Relaxed structures: Si0.15625Ge0.84375/Ge0.96875Sn0.03125 on Si0.3125Ge0.6875(110)

Each layer is strained to the substrate's lattice, and an alloy is one quasirandom cell.

Bulk Si0.15625Ge0.84375, strained in its (110) plane (27 Ge and 5 Si atoms), relaxed in r2SCAN+rVV10:
32
Lattice="7.8941 0 0 0 11.164 0 0 0 7.9564" pbc="T T T"
Si 0.008 0.016 0.99
Ge 3.939 0.015 0.99
Ge 1.974 4.206 0.966
Ge 5.92 4.229 0.994
Si 0.005 5.578 0.991
Si 3.942 5.579 0.991
Ge 1.946 9.788 0.995
Ge 5.948 9.795 0.991
Ge 0.006 1.383 2.956
Ge 3.941 1.405 2.983
Ge 1.969 2.823 2.998
Ge 5.925 2.8 2.971
Ge 0.009 6.939 2.961
Ge 3.939 6.946 2.957
Ge 1.969 8.369 2.972
Ge 5.925 8.362 2.975
Ge 0.003 0.009 4.976
Ge 3.943 0.009 4.977
Si 1.969 4.156 4.999
Ge 5.925 4.177 4.973
Ge 0.031 5.556 4.978
Ge 3.916 5.557 4.978
Ge 1.973 9.753 4.973
Ge 5.921 9.758 4.976
Si 1.969 2.821 6.948
Ge 0.031 1.405 6.988
Ge 3.916 1.428 6.962
Ge 5.925 2.8 6.974
Ge 0.004 6.946 6.986
Ge 3.944 6.953 6.99
Ge 1.969 8.369 6.974
Ge 5.925 8.364 6.97

Bulk Ge0.96875Sn0.03125, strained in its (110) plane (Ge0.96875Sn0.03125), relaxed in r2SCAN+rVV10:
{"group": "Pmm2", "cell": {"a": 7.894, "b": 8.101, "c": 11.164}, "sites": [["Ge", "1a", 0, 0, 0.3751], ["Ge", "1a", 0, 0, 0.8756], ["Ge", "1b", 0, 0.5, 0.376], ["Ge", "1b", 0, 0.5, 0.8761], ["Ge", "1c", 0.5, 0, 0.8759], ["Ge", "1d", 0.5, 0.5, 0.3761], ["Ge", "1d", 0.5, 0.5, 0.8759], ["Ge", "2e", 0.2395, 0, 0.2421], ["Ge", "2e", 0.2501, 0, 0.7493], ["Ge", "2f", 0.2478, 0.5, 0.7513], ["Ge", "2f", 0.2497, 0.5, 0.2493], ["Ge", "2g", 0, 0.25, 0.4989], ["Ge", "2g", 0, 0.2519, 0.9969], ["Ge", "2h", 0.5, 0.25, 0.9991], ["Ge", "2h", 0.5, 0.261, 0.506], ["Ge", "4i", 0.2479, 0.252, 0.628], ["Ge", "4i", 0.248, 0.2519, 0.1237], ["Sn", "1c", 0.5, 0, 0.3765]]}

A superlattice of the two layers (116 Ge, 10 Si and 2 Sn atoms), relaxed in r2SCAN:
128
Lattice="7.8941 0 0 0 11.164 0 0 0 32.1141" pbc="T T T"
Si 0.002 0.05 1.01
Ge 3.946 0.016 0.968
Ge 1.955 4.201 1.014
Ge 5.94 4.2 0.993
Si 0 5.591 0.975
Ge 1.928 9.818 0.983
Ge 5.967 9.816 1.001
Si 3.948 5.506 1.102
Ge 0.008 1.381 2.988
Ge 3.94 1.406 2.97
Ge 1.96 2.816 3.031
Ge 5.935 2.789 2.981
Ge 0.008 6.939 2.954
Ge 3.94 6.944 2.997
Ge 1.969 8.371 2.952
Ge 5.926 8.36 2.973
Ge 3.942 0.008 4.969
Si 1.971 4.158 5.019
Ge 5.922 4.181 4.976
Ge 0.032 5.557 4.977
Ge 3.914 5.562 5.013
Ge 1.976 9.744 4.968
Ge 5.918 9.753 4.979
Ge 0.005 11.158 4.99
Ge 0.032 1.402 6.993
Ge 3.915 1.426 6.961
Si 1.968 2.818 6.96
Ge 5.926 2.798 6.976
Ge 0.003 6.946 6.988
Ge 3.943 6.954 7.015
Ge 1.97 8.368 6.979
Ge 5.924 8.364 6.978
Si 0.008 0.016 8.949
Ge 1.973 4.204 8.932
Si 0.005 5.576 8.948
Ge 3.938 0.016 8.952
Ge 5.921 4.227 8.956
Si 3.941 5.574 8.957
Ge 1.944 9.789 8.957
Ge 5.949 9.795 8.954
Ge 0.005 1.383 10.911
Ge 3.941 1.408 10.947
Ge 5.927 2.8 10.937
Ge 0.008 6.934 10.92
Ge 3.939 6.946 10.911
Ge 1.968 8.368 10.935
Ge 5.926 8.361 10.938
Ge 1.966 2.822 10.962
Ge 0.003 0.009 12.926
Ge 3.943 0.008 12.941
Ge 5.923 4.175 12.944
Ge 3.915 5.55 12.919
Ge 0.032 5.554 12.942
Ge 1.972 9.756 12.938
Ge 5.921 9.761 12.939
Si 1.97 4.154 12.96
Ge 0.032 1.412 14.925
Ge 3.914 1.411 14.941
Si 1.974 2.812 14.903
Ge 5.92 2.79 14.946
Ge 0.005 6.964 14.936
Ge 3.942 6.959 14.905
Ge 1.976 8.375 14.943
Ge 5.918 8.365 14.932
Ge 3.94 0.012 16.947
Ge 1.976 4.157 16.895
Ge 5.918 4.183 16.945
Ge 0.007 5.58 16.944
Ge 3.941 5.585 16.906
Ge 5.916 9.762 16.931
Ge 0.007 11.161 16.918
Ge 1.978 9.752 16.952
Ge -0.001 1.381 18.917
Ge 1.964 2.784 18.919
Ge 5.93 2.785 18.942
Ge 3.946 6.966 18.909
Ge 3.947 1.386 18.963
Ge 0.002 6.965 18.957
Ge 1.972 8.379 18.969
Ge 5.923 8.382 18.952
Ge 3.949 5.508 20.847
Ge -0.001 0.049 20.948
Ge 1.954 4.15 20.939
Ge 3.948 0.01 20.982
Ge 5.941 4.148 20.957
Ge 7.893 5.594 20.978
Ge 1.954 9.789 20.965
Ge 5.941 9.786 20.958
Ge 0 1.393 22.997
Ge 3.947 1.387 23.001
Ge 1.976 2.804 22.989
Ge 5.918 2.802 23
Ge 0.001 6.975 23.002
Sn 3.947 6.956 22.973
Ge 1.889 8.461 22.998
Ge 6.005 8.46 22.994
Ge 0.001 0.034 25.037
Ge 3.947 0.01 25.022
Ge 1.958 4.155 25.033
Ge 5.937 4.157 25.037
Ge 0 5.595 25.026
Ge 1.958 9.781 25.035
Ge 5.936 9.782 25.034
Ge 3.947 5.522 25.105
Ge 3.947 1.385 27.043
Ge 1.958 2.781 27.046
Ge 5.936 2.779 27.042
Ge 0.001 6.97 27.048
Ge 1.971 8.383 27.042
Ge 5.923 8.382 27.043
Ge 0 1.384 27.052
Ge 3.947 6.965 27.052
Ge 5.939 4.158 29.047
Ge 3.947 5.525 29.002
Ge 0 0.036 29.068
Ge 3.947 0.009 29.065
Ge 1.956 4.157 29.057
Ge 0 5.598 29.071
Ge 1.956 9.779 29.051
Ge 5.938 9.779 29.054
Ge 3.949 1.401 31.076
Ge 7.893 1.382 31.123
Ge 1.97 2.808 31.103
Ge 5.925 2.812 31.087
Sn 3.948 6.957 31.142
Ge 7.893 6.958 31.112
Ge 1.883 8.456 31.087
Ge 6.011 8.461 31.096
